Relaxed surfaces of PtAg2S (Cmcm)

Miller indices refer to the conventional cell with roughly a = 8.0 Å, b = 5.8 Å, c = 6.0 Å. A slab's termination, or an adsorbate's site, needn't be the most stable one. Unless it was free, the lattice is the bulk crystal's, which may come from another functional.

A (110) slab (8 Ag, 4 Pt and 4 S atoms), relaxed in r2SCAN:
16
Lattice="5.0413 0 0 0 5.9063 0 0 0 23.7077" pbc="T T F"
Ag 0.283 1.477 7.575
S 2.761 1.477 7.626
Ag 1.003 4.43 9.019
Pt 3.366 0.018 9.322
Pt 3.366 2.935 9.322
Ag 0.78 1.477 10.218
S 4.112 4.43 10.908
Ag 3.169 1.477 11.802
Ag 1.638 4.43 11.906
S 0.695 1.477 12.799
Ag 4.027 4.43 13.49
Pt 1.441 2.971 14.386
Pt 1.441 5.888 14.386
Ag 3.804 1.477 14.689
S 2.046 4.43 16.082
Ag 4.524 4.43 16.133
